Relaxed structures from a DFT study of a vacancy of Si next to interstitial H in Si (Fd-3m)

They can include metastable forms and reference structures, such as a clean host or a free molecule. Learned potentials proposed many of the starting structures, and made any amorphous part.

A periodic cell (HSi215, charge -1, net moment 2 μB), relaxed in HSE06:
216
Lattice="16.3327 0 0 0 0 16.3327 0 -16.3327 0" pbc="T T T"
Si 0.603 -15.731 0.504
Si 6.122 -15.653 0.676
Si 11.59 -15.655 0.671
Si 3.397 -12.936 0.667
Si 8.852 -12.932 0.678
Si 14.297 -12.947 0.675
Si 0.68 -10.211 0.676
Si 6.122 -10.211 0.678
Si 11.573 -10.213 0.679
Si 3.4 -7.481 0.678
Si 8.837 -7.496 0.682
Si 14.292 -7.485 0.68
Si 6.12 -4.76 0.679
Si 11.544 -4.788 0.689
Si 0.678 -4.743 0.671
Si 3.386 -2.036 0.675
Si 8.848 -2.041 0.68
Si 14.2 -2.132 0.771
Si 4.753 -14.295 2.034
Si 10.22 -14.296 2.031
Si 15.678 -14.348 1.971
Si 2.037 -11.58 2.034
Si 7.484 -11.574 2.038
Si 12.939 -11.577 2.033
Si 10.206 -8.855 2.04
Si 4.759 -8.849 2.038
Si 15.653 -8.849 2.039
Si 2.037 -6.113 2.031
Si 7.478 -6.127 2.04
Si 12.924 -6.136 2.048
Si 4.756 -3.394 2.033
Si 10.197 -3.409 2.048
Si 1.986 -0.656 1.971
Si 7.484 -0.679 2.039
Si 15.641 -3.437 2.076
Si 12.896 -0.692 2.076
Si 3.373 -15.665 3.371
Si 8.852 -15.653 3.397
Si 14.301 -15.655 3.382
Si 0.667 -12.96 3.371
Si 6.119 -12.936 3.396
Si 11.575 -12.933 3.398
Si 3.397 -10.214 3.396
Si 8.845 -10.214 3.403
Si 14.293 -10.213 3.399
Si 0.68 -7.481 3.397
Si 6.119 -7.488 3.403
Si 11.565 -7.496 3.407
Si 3.4 -4.758 3.398
Si 8.837 -4.768 3.407
Si 14.283 -4.788 3.427
Si 11.544 -2.05 3.428
Si 0.678 -2.032 3.382
Si 6.12 -2.04 3.399
Si 2.037 -14.296 4.748
Si 15.657 -11.583 4.748
Si 4.75 -0.676 4.748
Si 7.487 -14.293 4.757
Si 12.941 -14.296 4.752
Si 4.762 -11.571 4.758
Si 10.211 -11.574 4.762
Si 12.932 -8.855 4.766
Si 2.04 -8.846 4.757
Si 7.484 -8.849 4.762
Si 4.758 -6.122 4.762
Si 10.205 -6.128 4.767
Si 15.651 -6.139 4.778
Si 2.037 -3.392 4.752
Si 7.478 -3.401 4.766
Si 12.924 -3.409 4.774
Si 10.194 -0.682 4.778
Si 15.65 -0.683 4.756
Si 0.679 -15.654 6.118
Si 6.121 -15.654 6.115
Si 11.575 -15.653 6.12
Si 3.399 -12.934 6.115
Si 8.849 -12.934 6.123
Si 14.294 -12.932 6.12
Si 0.678 -10.211 6.115
Si 6.123 -10.21 6.123
Si 11.57 -10.214 6.127
Si 3.399 -7.484 6.123
Si 8.845 -7.488 6.127
Si 14.29 -7.496 6.135
Si 0.68 -4.757 6.12
Si 6.119 -4.763 6.128
Si 11.565 -4.768 6.135
Si 3.4 -2.039 6.12
Si 8.837 -2.043 6.135
Si 14.292 -2.041 6.125
Si 4.765 -14.29 7.478
Si 10.215 -14.293 7.485
Si 15.654 -14.292 7.484
Si 2.042 -11.568 7.478
Si 7.488 -11.57 7.484
Si 12.934 -11.574 7.488
Si 15.655 -8.851 7.491
Si 4.763 -8.845 7.484
Si 10.21 -8.849 7.488
Si 2.04 -6.118 7.485
Si 7.484 -6.123 7.488
Si 12.932 -6.127 7.494
Si 4.759 -3.399 7.488
Si 10.206 -3.401 7.494
Si 15.653 -3.4 7.488
Si 2.041 -0.679 7.484
Si 7.481 -0.678 7.491
Si 12.933 -0.679 7.488
Si 3.406 -15.649 8.842
Si 0.683 -12.927 8.842
Si 6.128 -12.931 8.844
Si 3.402 -10.205 8.844
Si 8.849 -10.21 8.849
Si 6.123 -7.484 8.849
Si 8.857 -15.654 8.85
Si 14.297 -15.653 8.851
Si 11.576 -12.936 8.853
Si 14.294 -10.211 8.85
Si 0.678 -7.476 8.85
Si 11.57 -7.488 8.853
Si 3.397 -4.757 8.853
Si 8.845 -4.763 8.853
Si 14.293 -4.76 8.853
Si 0.68 -2.036 8.851
Si 6.122 -2.039 8.85
Si 11.573 -2.04 8.853
Si 2.046 -14.286 10.201
Si 7.494 -14.29 10.206
Si 12.938 -14.296 10.219
Si 4.767 -11.565 10.204
Si 10.214 -11.571 10.21
Si 15.655 -11.57 10.209
Si 2.042 -8.839 10.207
Si 7.488 -8.845 10.208
Si 12.934 -8.849 10.213
Si 4.762 -6.119 10.21
Si 10.211 -6.122 10.213
Si 15.657 -6.109 10.222
Si 2.037 -3.395 10.219
Si 7.484 -3.399 10.213
Si 12.939 -3.394 10.217
Si 4.763 -0.677 10.209
Si 10.224 -0.676 10.222
Si 15.657 -0.676 10.219
Si 11.601 -15.665 11.599
Si 0.693 -15.64 11.569
Si 6.13 -15.649 11.566
Si 3.407 -12.925 11.565
Si 8.857 -12.934 11.573
Si 14.305 -12.936 11.575
Si 0.683 -10.203 11.566
Si 6.128 -10.205 11.57
Si 11.576 -10.214 11.575
Si 3.399 -7.475 11.573
Si 8.849 -7.484 11.573
Si 14.294 -7.481 11.572
Si 6.119 -4.757 11.575
Si 11.575 -4.758 11.571
Si 0.668 -4.731 11.6
Si 3.397 -2.028 11.575
Si 8.852 -2.039 11.571
Si 14.297 -2.036 11.587
Si 4.772 -14.286 12.925
Si 10.224 -14.296 12.935
Si 15.656 -14.302 12.942
Si 2.047 -11.562 12.925
Si 7.494 -11.567 12.929
Si 12.938 -11.58 12.935
Si 4.765 -8.839 12.929
Si 10.215 -8.846 12.932
Si 15.654 -8.844 12.932
Si 2.037 -6.109 12.935
Si 7.487 -6.118 12.932
Si 12.941 -6.113 12.935
Si 4.753 -3.395 12.935
Si 10.22 -3.392 12.935
Si 2.031 -0.677 12.942
Si 7.488 -0.679 12.931
Si 15.678 -3.331 12.988
Si 13.001 -0.655 12.987
Si 8.854 -15.653 14.293
Si 3.405 -15.64 14.279
Si 11.601 -12.96 14.304
Si 0.693 -12.929 14.279
Si 6.131 -12.927 14.288
Si 3.406 -10.202 14.288
Si 8.857 -10.211 14.293
Si 14.296 -10.211 14.292
Si 0.679 -7.479 14.293
Si 6.122 -7.476 14.293
Si 11.575 -7.481 14.292
Si 8.852 -4.757 14.292
Si 3.373 -4.732 14.304
Si 14.302 -4.743 14.294
Si 6.122 -2.037 14.292
Si 11.59 -2.031 14.294
Si 14.467 -15.73 14.371
Si 0.603 -1.865 14.372
Si 2.031 -14.302 15.649
Si 13 -14.347 15.628
Si 4.763 -11.57 15.649
Si 10.224 -11.583 15.648
Si 15.657 -11.579 15.648
Si 7.482 -8.851 15.649
Si 4.75 -6.109 15.648
Si 1.986 -3.332 15.628
Si 4.754 -0.676 15.648
Si 7.489 -14.292 15.651
Si 2.041 -8.844 15.651
Si 12.933 -8.849 15.651
Si 10.194 -6.139 15.653
Si 15.65 -6.116 15.655
Si 7.484 -3.4 15.651
Si 12.896 -3.437 15.662
Si 10.216 -0.683 15.655
H 15.057 -1.273 16.248
